Relaxed point defects in GaAlAs2 (P-4m2)

Each is one defect in a periodic cell, named by the atoms that it adds and removes. Nearby atoms may have rearranged, and its site needn't be the most stable one. Unless it was free, the lattice is the bulk crystal's, which may come from another functional.

One As vacancy (Al12As23Ga12, charge +3), relaxed in r2SCAN:
47
Lattice="-4.0131 -8.0262 -5.6668 4.0131 -8.0262 5.6668 -8.0262 4.0131 5.6668" pbc="T T T"
Al -6.446 -6.023 -2.528
As -2.058 -12.037 -1.456
As -5.996 -8.07 -1.403
As -2.022 -8.076 -1.387
As -6.011 -3.975 -1.385
As -2.029 -3.961 -1.395
Ga -4.037 -11.987 0.01
Ga -4.015 -7.997 0.049
Ga -8.036 -4.043 0.048
Ga -4.015 -4.04 0.049
As -4.025 -10.017 1.425
As -8.009 -6.045 1.418
As -3.987 -6.019 1.445
As 0.003 -6.019 1.425
As -8.012 -1.994 1.381
As -4.024 -2.023 1.422
As -0.015 -2.024 1.449
As -0.016 -10.03 1.461
Al -6.049 -10.033 2.794
Al -2.05 -10.023 2.84
Al -10.011 -6.006 2.791
Al -6.001 -6.004 2.819
Al -6.01 -2.017 2.842
Al -2.044 -2.024 2.829
Al -1.985 -6.017 2.852
Al -9.608 -2.006 3.154
As -5.974 -12.04 4.208
As -5.975 -8.043 4.222
As -2.007 -8.029 4.242
As 1.951 -8.024 4.205
As -6.021 -4.02 4.239
As -1.997 -4.01 4.239
As -6.015 0 4.225
Ga -8.032 3.582 5.34
Ga -8.029 -7.619 5.361
Ga -4.007 -4.006 5.637
Ga -0.026 -8.086 5.67
Ga -3.991 -7.984 5.673
Ga -7.995 -3.998 5.68
Ga -7.997 -0.022 5.669
Ga -4.034 -0.016 5.667
As 0.006 -6.027 7.012
As -3.998 -5.997 7.063
As -4.016 -2.018 7.059
Al -5.988 -6.028 8.451
Al -1.996 -6.043 8.46
Al -5.995 -2.002 8.457

One As vacancy (Al12As23Ga12, charge -3), loosely relaxed in r2SCAN:
47
Lattice="-4.0131 -8.0262 -5.6668 4.0131 -8.0262 5.6668 -8.0262 4.0131 5.6668" pbc="T T T"
Al -3.067 -6.04 -3.528
Al -2.036 -10.1 -2.77
Al -5.624 -6.026 -2.758
As -2.132 -7.929 -1.612
As -2.125 -4.102 -1.595
As -6.054 -8.053 -1.376
As -6.023 -3.994 -1.385
As -1.834 -12.086 -1.301
Ga -0.116 -8.003 -0.093
Ga -0.132 -4.022 -0.091
Ga -3.909 -12.082 0.022
Ga -3.988 -8.06 -0.024
Ga -3.982 -3.954 -0.024
Ga -8.048 -3.949 -0.011
Ga -11.785 -3.818 0.325
As -3.962 -10.046 1.434
As 0.046 -9.96 1.411
As -8.066 -6.009 1.405
As -3.994 -6.003 1.391
As 0.015 -6.016 1.398
As -0.024 -2.084 1.426
As -8.326 -1.994 1.452
As -4.065 -1.988 1.459
Al -5.979 -10.035 2.833
Al -6.02 -6.018 2.785
Al -1.99 -6.026 2.825
Al -6.187 -1.998 2.773
Al -1.933 -10.029 2.85
Al 2.036 -9.977 2.898
Al 2.022 -6.034 2.898
Al -2.014 -2.02 2.861
As -5.996 -12.063 4.188
As -5.978 -8 4.191
As -6.054 -4.003 4.207
As -6.069 -0.007 4.215
As -1.941 -8.017 4.265
As -1.971 -4.036 4.276
As 2.191 -8 4.372
Ga -3.993 -8.068 5.651
Ga 0.11 -8.004 5.683
Ga -4.023 -4.025 5.665
Ga -4.057 -0.015 5.671
Ga -7.751 -8.236 6.002
As -3.974 -6.034 7.082
As -4.014 -2.022 7.103
As 0.218 -6.037 7.156
Al -1.898 -6.022 8.457

One As vacancy (Al12As23Ga12, charge +1), relaxed in r2SCAN:
47
Lattice="-4.0131 -8.0262 -5.6668 4.0131 -8.0262 5.6668 -8.0262 4.0131 5.6668" pbc="T T T"
Ga -3.991 -8.01 -5.569
Al -2.277 -6.081 -2.96
Al -5.794 -6.07 -2.889
As -2.061 -8.041 -1.451
As -5.967 -4.054 -1.45
As -2.067 -4.048 -1.48
As -2.022 -12.05 -1.417
As -5.988 -8.048 -1.436
Ga -4.018 -12.051 0.036
Ga -4.019 -8.047 0.023
Ga -8.002 -4.038 -0.027
Ga -4.009 -4.005 0.018
As -4.001 -10.044 1.439
As -8.03 -6.036 1.399
As -4.01 -6.029 1.424
As -0.008 -6.012 1.427
As -8.139 -2.036 1.417
As -4.056 -2.009 1.436
As -0.033 -2.037 1.438
As 0.024 -9.984 1.477
Al -6.023 -10.041 2.824
Al -10.035 -6.026 2.812
Al -6.027 -6.007 2.812
Al -2.016 -6.037 2.847
Al -6.09 -2.016 2.829
Al -2.007 -10.048 2.864
Al -2.042 -2.038 2.856
As -5.971 -8.03 4.236
As -6.022 -4.019 4.236
As -6.025 -0.006 4.228
As -6.029 -12.01 4.277
As -2.003 -8.041 4.263
As 2.033 -7.994 4.304
As -1.996 -4.039 4.259
Ga -8.002 -7.745 5.506
Ga -8.045 -3.967 5.61
Ga -8.057 -0.028 5.599
Ga -4.01 -0.001 5.64
Ga -3.99 -8.038 5.706
Ga -0.003 -8.029 5.69
Ga -4.008 -4.02 5.662
As -3.967 -6.014 7.093
As 0.11 -6.025 7.116
As -4.002 -2.008 7.065
Al -5.952 -6.007 8.534
Al -1.958 -6.013 8.524
Al -5.998 -2.016 8.483

One As vacancy (Al12As23Ga12, charge -1), relaxed in r2SCAN:
47
Lattice="-4.0131 -8.0262 -5.6668 4.0131 -8.0262 5.6668 -8.0262 4.0131 5.6668" pbc="T T T"
Al -2.063 -10.004 -2.861
Al -2.589 -6 -2.752
Al -5.46 -6.011 -2.708
As -2.017 -12.063 -1.51
As -5.995 -8.034 -1.364
As -2.044 -8.036 -1.419
As -2.056 -3.974 -1.384
As -6.011 -3.999 -1.343
Ga -3.936 -12.093 0.01
Ga -0.024 -8.135 -0.021
Ga -8.078 -3.971 0.018
Ga -0.037 -3.897 -0.01
Ga -3.996 -8.073 0.055
Ga -4.025 -3.935 0.081
As 0.041 -10.297 1.346
As -3.924 -10.079 1.43
As -8.064 -6.01 1.41
As -4.015 -6.018 1.441
As -0.041 -6.027 1.35
As -0.047 -1.753 1.36
As -8.329 -2 1.503
As -4.093 -1.955 1.511
Al -5.953 -10.042 2.767
Al -6.05 -6.027 2.817
Al -2.001 -6.037 2.845
Al 1.951 -6.031 2.754
Al -6.198 -1.992 2.848
Al -1.907 -10.079 2.854
Al -2.007 -1.972 2.859
As -6.007 -12.021 4.185
As -5.998 -8.057 4.186
As 1.984 -8.026 4.166
As -6.038 -4.026 4.232
As -1.956 -4.021 4.244
As -6.045 0.025 4.242
As -1.97 -8.05 4.266
Ga -8.038 -11.545 5.557
Ga -8.019 -8.559 5.562
Ga -3.994 -4.016 5.637
Ga -4.023 -8.081 5.664
Ga 0.049 -7.995 5.7
Ga -4.022 0.005 5.659
As -3.924 -6.036 7.056
As -4.006 -2.016 7.065
As 0.307 -6.022 7.171
Al -5.981 -6.056 8.454
Al -1.862 -6.018 8.464

One As vacancy (Al12As23Ga12, charge -2, atomic moments summing to 0.5 μB), relaxed in r2SCAN:
47
Lattice="-4.0131 -8.0262 -5.6668 4.0131 -8.0262 5.6668 -8.0262 4.0131 5.6668" pbc="T T T"
Al -2.972 -5.986 -3.305
Al -2.025 -10.08 -2.787
Al -5.608 -6.041 -2.708
As -2.12 -7.94 -1.586
As -2.136 -4.069 -1.569
As -6.051 -8.067 -1.359
As -6.026 -3.991 -1.368
As -1.863 -12.087 -1.34
Ga -0.097 -8.021 -0.094
Ga -0.119 -4.006 -0.103
Ga -3.909 -12.088 0.025
Ga -3.991 -8.062 -0.01
Ga -4.003 -3.959 0.005
Ga -8.051 -3.946 0.01
Ga -11.871 -3.784 0.186
As -3.946 -10.053 1.427
As 0.048 -10.034 1.389
As -8.062 -6.011 1.403
As -3.998 -6.013 1.403
As 0 -6.013 1.386
As -0.026 -2.017 1.417
As -8.328 -1.987 1.47
As -4.072 -1.987 1.469
Al -5.966 -10.03 2.81
Al -6.026 -6.011 2.788
Al -1.994 -6.032 2.83
Al -6.187 -1.998 2.792
Al -1.929 -10.042 2.852
Al 2.007 -6.027 2.86
Al -2.022 -2.017 2.868
As -5.99 -12.041 4.197
As -5.959 -8.006 4.178
As -6.045 -4.005 4.214
As -6.063 0 4.222
As -1.941 -8.027 4.266
As 2.122 -8 4.325
As -1.956 -4.041 4.268
Ga -3.989 -8.072 5.654
Ga 0.084 -8.003 5.702
Ga -4.007 -4.02 5.654
Ga -4.056 -0.02 5.679
Ga -7.782 -8.31 5.873
As -3.953 -6.03 7.073
As -4.01 -2.027 7.099
As 0.241 -6.031 7.174
Al -5.98 -5.978 8.521
Al -1.894 -6.021 8.468

One As vacancy (Al12As23Ga12, charge -4, atomic moments summing to 0.4 μB), loosely relaxed in r2SCAN:
47
Lattice="-4.0131 -8.0262 -5.6668 4.0131 -8.0262 5.6668 -8.0262 4.0131 5.6668" pbc="T T T"
Ga -3.857 -7.708 -5.275
Al -2.999 -6.018 -3.467
Al -5.592 -6.021 -2.921
Al -2.021 -10.081 -2.768
As -2.074 -7.912 -1.599
As -2.076 -4.123 -1.582
As -6.031 -8.019 -1.43
As -6.015 -4.026 -1.431
As -1.87 -12.083 -1.325
Ga -3.971 -8.051 -0.056
Ga -0.109 -8.035 -0.066
Ga -3.975 -3.969 -0.054
Ga -0.113 -4.001 -0.06
Ga -3.932 -12.086 0.016
Ga -8.02 -3.947 -0.015
Ga 0.149 -12.362 0.395
As -3.982 -10.037 1.421
As 0.032 -10.004 1.413
As -8.042 -6.012 1.407
As -3.999 -6.009 1.391
As 0.018 -6.022 1.398
As -4.02 -1.999 1.437
As 0.011 -2.04 1.425
As -8.244 -2 1.471
Al -1.949 -10.034 2.842
Al -6.012 -6.043 2.811
Al -1.99 -6.028 2.818
Al -6.124 -1.997 2.764
Al -1.977 -2.013 2.845
Al -5.981 -10.037 2.857
Al 2.004 -9.998 2.9
Al 2.005 -6.033 2.888
As -6.027 -12.049 4.242
As -6.025 -8.017 4.242
As -6.045 -4.006 4.213
As -6.053 -0.005 4.221
As -1.965 -8.019 4.261
As 2.158 -8.002 4.341
As -1.983 -4.032 4.266
Ga -4.008 -8.074 5.667
Ga 0.092 -8.003 5.671
Ga -4.028 -4.022 5.67
Ga -4.021 -0.01 5.651
As -3.997 -6.031 7.094
As -4.008 -2.014 7.105
As 0.157 -6.037 7.153
Al -1.934 -6.001 8.482

One Ga vacancy (Al12As24Ga11, charge -3), loosely relaxed in r2SCAN:
47
Lattice="-4.0131 -8.0262 -5.6668 4.0131 -8.0262 5.6668 -8.0262 4.0131 5.6668" pbc="T T T"
Al -2.104 -10.069 -2.886
Al -5.917 -5.994 -2.889
Al -2.103 -5.98 -2.877
As -6.017 -8.025 -1.45
As -2.016 -8.026 -1.464
As -1.991 -12.054 -1.43
As -6.024 -4.012 -1.42
As -1.99 -3.999 -1.42
Ga -8.118 -4.009 -0.087
Ga -4.012 -8.031 -0.019
Ga -0.035 -8.029 -0.006
Ga -4.002 -3.987 -0.005
Ga -0.007 -12.117 0.083
Ga 0.002 -3.938 0.079
As 0.008 -14.206 1.304
As -0.002 -1.849 1.301
As -4.019 -10.037 1.415
As 0.01 -10.031 1.421
As -8.049 -6.012 1.408
As -4.021 -6.02 1.419
As 0.005 -6.026 1.42
As -8.047 -2.021 1.424
As -3.998 -1.986 1.425
Al -2.002 -10.034 2.828
Al -6.046 -6.033 2.827
Al -2.004 -6.032 2.836
Al -6.022 -1.991 2.819
Al -1.911 -2.026 2.782
Al -6.007 -10.128 2.886
Al 1.996 -9.938 2.899
Al 1.992 -6.119 2.897
As -6.038 -8.04 4.238
As -6.032 -4.012 4.236
As -2.01 -4.018 4.245
As -6.03 0.009 4.237
As -2.013 -8.033 4.253
As -6.205 -12.044 4.354
As 2.2 -8.029 4.374
Ga 0.093 -8.019 5.588
Ga -4.034 -8.028 5.678
Ga -4.018 -4.018 5.684
Ga 0.021 -4.046 5.669
Ga -4.01 -0.006 5.657
As -4.013 -6.022 7.109
As 0.016 -6.043 7.1
As -4.015 -2.008 7.104
Al -1.976 -5.932 8.547

One Ga vacancy (Al12As24Ga11, charge -2, atomic moments summing to 0.6 μB), loosely relaxed in r2SCAN:
47
Lattice="-4.0131 -8.0262 -5.6668 4.0131 -8.0262 5.6668 -8.0262 4.0131 5.6668" pbc="T T T"
Al -2.065 -10.053 -2.873
Al -5.985 -6.024 -2.864
Al -2.035 -6.012 -2.861
As -2.012 -12.064 -1.448
As -6.032 -8.035 -1.423
As -2.009 -8.035 -1.437
As -6.016 -4.013 -1.428
As -2.01 -3.99 -1.437
Ga -8.113 -4.019 -0.1
Ga -0.004 -12.098 -0.004
Ga -4.016 -8.031 -0.009
Ga -0.012 -8.031 -0.013
Ga -4.007 -3.992 -0.001
Ga -0.005 -3.945 0.022
As 0.005 -14.125 1.378
As -4.019 -10.042 1.412
As 0.014 -10.046 1.422
As -8.039 -6.007 1.409
As -4.019 -6.019 1.418
As 0.005 -6.018 1.415
As -8.023 -2.023 1.408
As -4.007 -1.984 1.42
As -0.005 -1.883 1.352
Al -2.006 -10.039 2.818
Al -6.039 -6.027 2.823
Al -2.005 -6.028 2.827
Al -6.018 -1.99 2.821
Al -1.95 -2.017 2.803
Al -6.005 -10.137 2.878
Al 2.005 -9.929 2.886
Al 1.995 -6.129 2.881
As -6.017 -8.044 4.225
As -2.01 -8.033 4.241
As -6.021 -4.011 4.233
As -2.003 -4.023 4.241
As -6.025 0.019 4.237
As -6.225 -12.031 4.387
As 2.2 -8.023 4.397
Ga 0.079 -8.023 5.582
Ga -4.02 -8.024 5.674
Ga -4.01 -4.016 5.675
Ga 0.017 -4.042 5.668
Ga -4.024 -0.011 5.679
As -4.01 -6.017 7.106
As -0.01 -6.042 7.095
As -4.013 -2.019 7.106
Al -1.992 -5.918 8.553

One Al vacancy (Al11As24Ga12, charge -3), relaxed in r2SCAN:
47
Lattice="-4.0131 -8.0262 -5.6668 4.0131 -8.0262 5.6668 -8.0262 4.0131 5.6668" pbc="T T T"
Al -5.943 -6.013 -2.913
Al -2.005 -9.961 -2.749
As -2.004 -7.861 -1.553
As -2.002 -4.171 -1.555
As -2.008 -12.042 -1.436
As -6.008 -8.004 -1.426
As -6.003 -4.034 -1.429
Ga -3.912 -8.053 -0.066
Ga -0.106 -8.066 -0.053
Ga -3.912 -3.975 -0.074
Ga -0.112 -3.953 -0.052
Ga -8.031 -7.999 -0.012
Ga -0.033 -15.946 0.076
Ga -0.032 -12.141 0.078
Ga -7.981 -3.917 0.062
As -4.026 -10.036 1.435
As 0.019 -10.049 1.423
As -8.034 -6.005 1.432
As -4.013 -6.017 1.381
As -0.006 -6.009 1.369
As -4.012 -2.001 1.433
As 0.03 -1.979 1.43
As -8.197 -2.008 1.548
As 0.181 -14.046 1.561
Al -1.987 -10.052 2.833
Al -6.006 -6.027 2.831
Al -2.004 -6.018 2.796
Al 1.971 -6.016 2.818
Al -6.093 -1.996 2.758
Al -1.987 -1.979 2.822
Al 1.993 -10.097 2.92
Al -6.027 -10.04 2.87
As -2.011 -8.017 4.227
As 2.006 -8.015 4.228
As -6.044 -3.999 4.232
As -2.019 -4.009 4.234
As -6.047 -0.007 4.245
As -6.022 -12.041 4.289
As -6.028 -8.025 4.271
Ga -3.995 -8.124 5.73
Ga 0.004 -8.028 5.66
Ga -4.04 -4.031 5.671
Ga 0.002 -4.016 5.665
As -4.037 -6.036 7.1
As -0.015 -6.02 7.099
As -4.019 -2 7.084
Al -2.027 -6.008 8.523

One Al vacancy (Al11As24Ga12, charge -2, atomic moments summing to 0.6 μB), relaxed in r2SCAN:
47
Lattice="-4.0131 -8.0262 -5.6668 4.0131 -8.0262 5.6668 -8.0262 4.0131 5.6668" pbc="T T T"
Al -5.952 -6.015 -2.923
Al -2.004 -9.947 -2.803
As -2.015 -7.857 -1.505
As -2.005 -4.121 -1.471
As -2.011 -12.024 -1.442
As -6.013 -7.999 -1.431
As -6.02 -4.038 -1.434
Ga -0.079 -8.055 -0.041
Ga -8.027 -8.001 -0.013
Ga -3.95 -8.043 -0.042
Ga -3.973 -4.009 -0.037
Ga -0.046 -3.994 -0.028
Ga -0.018 -15.938 0.061
Ga -0.033 -12.151 0.056
Ga -7.99 -3.903 0.063
As 0.001 -10.064 1.402
As -4.02 -10.043 1.429
As -8.028 -5.993 1.422
As -4.03 -6.025 1.412
As 0.003 -6.025 1.395
As -4.005 -2 1.424
As 0.016 -1.97 1.413
As 0.181 -14.039 1.571
As -8.21 -1.995 1.569
Al -6.091 -2.004 2.747
Al -1.989 -10.051 2.832
Al 2 -10.095 2.835
Al -2.009 -6.019 2.809
Al 1.991 -6.019 2.819
Al -1.99 -1.983 2.825
Al -6.021 -10.037 2.864
Al -6.025 -6.028 2.852
As -2.01 -8.022 4.226
As 2.016 -8.042 4.233
As -6.042 -3.993 4.236
As -2.02 -4.007 4.233
As -6.029 -0.009 4.234
As -6.015 -12.04 4.286
As -6.027 -8.031 4.274
Ga 0.004 -8.029 5.649
Ga -3.992 -8.133 5.72
Ga -4.037 -4.018 5.666
Ga -0.001 -4.017 5.657
As -4.019 -6.04 7.077
As -0.017 -6.023 7.09
As -4.011 -1.996 7.084
Al -2.023 -6.005 8.517

One interstitial As atom (Al12As25Ga12, charge +1), relaxed in r2SCAN:
49
Lattice="-4.0131 -8.0262 -5.6668 4.0131 -8.0262 5.6668 -8.0262 4.0131 5.6668" pbc="T T T"
Al -6.049 -5.956 -2.883
As -4.033 -8.812 -2.3
As -6.028 -3.979 -1.457
As -2.035 -4.006 -1.461
As -1.976 -12.05 -1.405
As -6.212 -7.9 -1.392
As -1.841 -7.887 -1.379
Ga -4.031 -3.979 -0.051
Ga -4.01 -11.981 -0.044
Ga -8.028 -3.976 -0.041
Ga -4.028 -7.96 0.168
As 0.024 -2.052 1.191
As 0.002 -14.073 1.403
As 0.021 -10.071 1.432
As -4.01 -10.022 1.431
As -8.004 -5.977 1.397
As 0.008 -6.014 1.435
As -8.007 -1.986 1.383
As -4.037 -1.979 1.359
As -4.023 -5.92 1.452
Al -6.009 -9.995 2.829
Al -1.991 -10.001 2.826
Al -2.003 -6.008 2.833
Al 2.009 -6.008 2.85
Al -2.101 -2.097 2.812
Al -10.01 -1.957 2.776
Al -6.015 -2.007 2.803
Al -9.937 -6.078 2.855
Al -6.031 -5.998 2.857
As -5.997 -12.009 4.191
As -6.007 -8.004 4.237
As -2.005 -8.002 4.219
As 1.985 -8.012 4.216
As -6.007 -3.99 4.244
As -2.019 -4.03 4.247
As -6.013 0.005 4.192
Ga -8.037 -0.138 5.545
Ga -3.995 -8.005 5.647
Ga -0.004 -7.977 5.64
Ga -7.995 -8.05 5.674
Ga -4.014 -4.022 5.675
Ga -7.904 -4.038 5.775
Ga -4.156 -0.021 5.775
As -0.011 -5.973 7.035
As -4.01 -6.017 7.083
As -4.02 -2.032 7.114
Al -6.002 -6.006 8.499
Al -1.992 -5.989 8.466
Ga -4.001 -3.984 11.227

One interstitial As atom (Al12As25Ga12, charge +3), relaxed in r2SCAN:
49
Lattice="-4.0131 -8.0262 -5.6668 4.0131 -8.0262 5.6668 -8.0262 4.0131 5.6668" pbc="T T T"
Al -6.052 -6.078 -2.805
Al -2.007 -10.21 -2.666
Al -2.013 -5.915 -2.695
As -5.863 -4.009 -1.512
As -2.047 -8.062 -1.39
As -6.058 -8.024 -1.366
As -2.014 -3.927 -1.357
As -2.042 -12.175 -1.324
Ga -7.796 -3.974 -0.115
Ga -4.088 -8.035 0.061
Ga -3.992 -4.002 0.071
As -10.094 -4.079 1.341
As 0 -14.061 1.437
As -4.025 -10.057 1.443
As -0.022 -10.036 1.388
As -8.055 -6.02 1.424
As -4.034 -6.019 1.435
As -0.06 -6.023 1.411
As -8.053 -1.976 1.435
As -4.022 -1.998 1.449
As 0.006 -2.021 1.456
Al -6.039 -9.955 2.835
Al -2.003 -9.993 2.812
Al 1.955 -6.029 2.792
Al -6.016 -5.967 2.867
Al -2.04 -6.024 2.859
Al -6.014 -2.028 2.862
Al -2.047 -1.983 2.901
As -5.998 -12.017 4.25
As -6.04 -7.985 4.241
As 1.81 -8.043 4.157
As -2.003 -4.017 4.248
As -6.044 -0.018 4.245
As -2.045 -8.033 4.262
As -6.007 -3.997 4.269
Ga 3.761 -8.007 5.502
Ga -8.008 -8.015 5.654
Ga -4.048 -7.969 5.654
Ga -0.094 -8.029 5.721
Ga -7.997 -4.011 5.66
Ga -3.997 -3.999 5.675
Ga -0.058 -4.038 5.721
Ga -8.003 -0.031 5.659
Ga -4.07 -0.043 5.664
As -4.012 -5.996 7.104
As -0.02 -6.032 7.127
As -4.036 -2.012 7.116
Al -6.045 -6.035 8.449
Al -2.022 -6.06 8.523

One interstitial As atom (Al12As25Ga12, charge -1), loosely relaxed in r2SCAN:
49
Lattice="-4.0131 -8.0262 -5.6668 4.0131 -8.0262 5.6668 -8.0262 4.0131 5.6668" pbc="T T T"
As -3.974 -8.729 -3.835
Al -2.058 -9.976 -2.849
Al -5.967 -6.02 -2.828
As -2.046 -4.047 -1.51
As -1.935 -11.951 -1.357
As -6.047 -8.002 -1.356
As -1.922 -8.007 -1.361
As -5.992 -3.991 -1.425
Ga -3.981 -11.993 0.013
Ga -3.971 -7.963 -0.003
Ga -8.002 -3.991 -0.006
Ga -3.977 -3.996 0
Ga -8.019 -7.977 0.07
As 0.021 -13.876 1.371
As -3.98 -9.964 1.418
As -0.003 -6.103 1.407
As -8.061 -5.962 1.448
As -4 -5.974 1.441
As -7.992 -1.995 1.415
As -3.93 -1.988 1.396
As 0.035 -9.986 1.463
As 0.019 -3.21 1.835
Al -5.986 -9.945 2.801
Al -6.017 -5.963 2.834
Al 1.968 -5.891 2.842
Al -10.037 -2.069 2.789
Al -5.943 -2.008 2.802
Al -1.926 -1.973 2.825
Al -1.99 -9.99 2.854
Al -1.986 -5.946 2.862
As -5.945 -11.974 4.148
As -5.998 -7.964 4.246
As 1.969 -7.95 4.167
As -5.941 0.005 4.183
As -1.984 -7.979 4.263
As -5.988 -3.981 4.268
As -2.043 -3.963 4.334
Ga -8.015 -11.752 5.394
Ga -8.028 -0.219 5.41
Ga -3.996 -8 5.673
Ga 0.036 -7.988 5.684
Ga -7.987 -7.888 5.693
Ga -7.986 -4.045 5.701
Ga -4.01 -3.988 5.75
As -4.006 -6.015 7.122
As 0.045 -5.984 7.092
As -4.035 -1.958 7.141
Al -5.996 -6 8.518
Al -1.97 -5.998 8.475

One interstitial As atom (Al12As25Ga12, charge -3), loosely relaxed in r2SCAN:
49
Lattice="-4.0131 -8.0262 -5.6668 4.0131 -8.0262 5.6668 -8.0262 4.0131 5.6668" pbc="T T T"
Ga -4.023 -8.059 -5.57
As -4.062 -8.015 -3.118
Al -2.264 -6.194 -3.011
Al -2.31 -9.838 -2.928
Al -5.77 -6.142 -2.912
As -2.046 -4.183 -1.608
As -2.061 -11.862 -1.534
As -5.946 -4.086 -1.469
As -1.795 -7.999 -1.252
As -6.226 -8.023 -1.203
Ga -3.925 -4.001 -0.053
Ga -3.948 -12.055 0.036
Ga -3.989 -8.009 -0.028
Ga -7.962 -4.051 -0.03
Ga -8.149 -8.012 0.214
As -0.025 -13.626 0.981
As -0.059 -2.455 1.046
As -3.979 -10.034 1.447
As -3.974 -5.969 1.408
As -8.059 -2.058 1.427
As -3.922 -2.039 1.429
As 0.089 -9.987 1.475
As 0.068 -6.07 1.503
As -8.142 -5.947 1.526
Al -1.954 -10.062 2.844
Al -5.999 -5.938 2.776
Al -5.966 -2.055 2.782
Al -1.791 -1.888 2.779
Al -5.986 -10.034 2.879
Al -1.978 -5.986 2.855
Al 2.022 -5.993 2.961
As -5.931 -7.931 4.15
As -1.926 -3.945 4.237
As -5.975 -0.094 4.209
As -6.011 -12.053 4.278
As 2.019 -8.057 4.288
As -1.985 -8.031 4.26
As -5.949 -4.004 4.278
Ga -8.019 -7.657 5.412
Ga -8.073 -0.372 5.43
Ga -3.994 -8.052 5.691
Ga 0.021 -8.048 5.715
Ga -3.925 -3.99 5.676
Ga -7.89 -4.006 5.812
As -3.945 -6.022 7.103
As 0.093 -6.045 7.136
As -4.03 -2.043 7.204
Al -5.949 -6.063 8.542
Al -1.937 -6.049 8.542

One interstitial As atom (Al12As25Ga12, charge +2, atomic moments summing to 0.5 μB), relaxed in r2SCAN:
49
Lattice="-4.0131 -8.0262 -5.6668 4.0131 -8.0262 5.6668 -8.0262 4.0131 5.6668" pbc="T T T"
Al -2.103 -10.174 -2.768
Al -6.046 -6.091 -2.807
As -5.897 -4.022 -1.507
As -2.047 -12.133 -1.366
As -6.071 -8.056 -1.387
As -2.053 -8.057 -1.419
As -2.031 -3.967 -1.393
Ga -7.797 -3.887 -0.05
Ga -4.088 -8.04 0.033
Ga -0.036 -4.107 0.002
Ga -4.004 -4.015 0.047
As -0.01 -14.097 1.414
As -4.029 -10.059 1.434
As -0.018 -10.066 1.381
As -0.056 -6.078 1.406
As -8.043 -5.975 1.446
As -4.041 -6.027 1.423
As -10.066 -4.017 1.363
As -4.031 -2.007 1.429
As -7.933 -1.857 1.431
As -0.131 -2.155 1.452
Al 1.975 -10.05 2.796
Al -2.004 -10.013 2.804
Al -2.038 -6.03 2.841
Al 1.957 -6.029 2.803
Al -6.029 -9.952 2.859
Al -6.013 -5.955 2.877
Al -2.096 -2.053 2.9
Al -5.971 -1.96 2.881
Al -9.978 -1.902 2.881
As -2.021 -8.031 4.232
As 1.857 -8.042 4.172
As -5.993 -11.998 4.285
As -6.011 -7.97 4.261
As -2.033 -4.052 4.278
As -6.002 -3.967 4.266
As -6.051 0.017 4.295
Ga 3.771 -8.166 5.599
Ga -8.015 -8.045 5.639
Ga -8.011 -4.049 5.64
Ga -0.071 -8.031 5.702
Ga -3.987 -7.906 5.66
Ga -4.015 -3.97 5.711
Ga -0.048 -4.047 5.708
Ga -4.061 0.01 5.688
As -4.009 -5.956 7.131
As -0.02 -6.04 7.125
As -4.027 -1.97 7.133
Al -2.01 -6.034 8.553

One interstitial Ga atom (Al12As24Ga13, charge +3), relaxed in r2SCAN:
49
Lattice="-4.0131 -8.0262 -5.6668 4.0131 -8.0262 5.6668 -8.0262 4.0131 5.6668" pbc="T T T"
Ga -4.009 -8.027 -2.855
Al -6.088 -5.939 -2.846
As -2.007 -12.073 -1.43
As -6.027 -8.026 -1.421
As -1.959 -8.029 -1.423
As -5.999 -3.99 -1.422
As -2.017 -3.985 -1.427
Ga -8.008 -4.003 -0.027
Ga -4.014 -4.009 0.001
Ga -3.993 -8.027 0.121
As 0.015 -14.027 1.394
As -3.988 -10.066 1.422
As 0.015 -10.049 1.437
As -7.969 -6.002 1.391
As -3.984 -5.99 1.423
As 0.02 -6.02 1.425
As -7.98 -2.007 1.378
As -4.012 -1.996 1.379
As 0.026 -2.026 1.395
Al -5.996 -10.031 2.814
Al -1.997 -10.021 2.839
Al -9.929 -6.089 2.822
Al -5.986 -6.038 2.83
Al -1.99 -6.032 2.836
Al -2.071 -2.088 2.821
Al -5.999 -2.017 2.806
Al -9.928 -1.939 2.809
As -5.969 -12.038 4.204
As -5.963 -8.043 4.224
As -1.983 -8.025 4.227
As 1.993 -8.031 4.207
As -5.98 -4.018 4.205
As -1.983 -4.039 4.243
As -5.994 0.013 4.19
Ga -7.986 -7.885 5.535
Ga -8.006 -0.144 5.543
Ga 0.008 -8.023 5.64
Ga -3.989 -4.035 5.646
Ga -3.967 -8.017 5.656
Ga -7.847 -4.027 5.75
Ga 0.007 -4.016 5.662
Ga -4.15 -0.014 5.766
As -0.003 -6.027 7.046
As -3.992 -6.023 7.06
As -3.979 -2.038 7.069
Al -5.969 -6.015 8.472
Al -1.996 -5.999 8.457
Al -5.977 -2.019 8.478
Ga -3.992 -4.014 11.178

One interstitial Ga atom (Al12As24Ga13, charge +1), relaxed in r2SCAN:
49
Lattice="-4.0131 -8.0262 -5.6668 4.0131 -8.0262 5.6668 -8.0262 4.0131 5.6668" pbc="T T T"
Al -6.036 -6.061 -2.826
Al -2.022 -10.119 -2.735
Al -2.029 -5.952 -2.735
As -5.898 -4.013 -1.497
As -2.049 -12.105 -1.367
As -6.031 -8.036 -1.394
As -2.041 -8.038 -1.35
As -2.02 -3.956 -1.375
Ga -7.844 -3.997 -0.093
Ga -0.018 -12.03 0
Ga 0.002 -8.017 0.016
Ga -0.002 -4.033 0.01
Ga -4.049 -8.033 0.063
Ga -4 -4.007 0.056
Ga -10.041 -4.025 1.343
As -0.028 -14.036 1.417
As -4.038 -10.052 1.448
As -0.016 -10.031 1.397
As -8.018 -6.043 1.422
As -4.032 -6.016 1.449
As -0.04 -6.015 1.423
As -8.026 -1.964 1.435
As -4.029 -1.999 1.446
As -0.034 -2.049 1.438
Al -6.043 -10.008 2.843
Al -2.007 -10.008 2.813
Al 1.974 -10.043 2.809
Al 1.964 -6.013 2.816
Al -6.026 -6.007 2.865
Al -2.027 -6.015 2.857
Al -6.023 -2.005 2.863
Al -2.033 -2.013 2.873
As -6.021 -12.035 4.232
As 1.867 -8.032 4.178
As -6.044 -8.018 4.256
As -2.038 -8.03 4.25
As -6.035 -4.005 4.258
As -2.029 -4.019 4.269
As -6.038 -0.002 4.262
Ga 3.823 -8.04 5.57
Ga -4.036 -7.996 5.669
Ga -0.063 -8.031 5.696
Ga -4.035 -4.006 5.686
Ga -0.047 -4.034 5.711
Ga -4.03 -0.029 5.67
As -4.03 -6.009 7.101
As -0.024 -6.039 7.118
As -4.038 -2.011 7.11
Al -2.028 -6.042 8.514
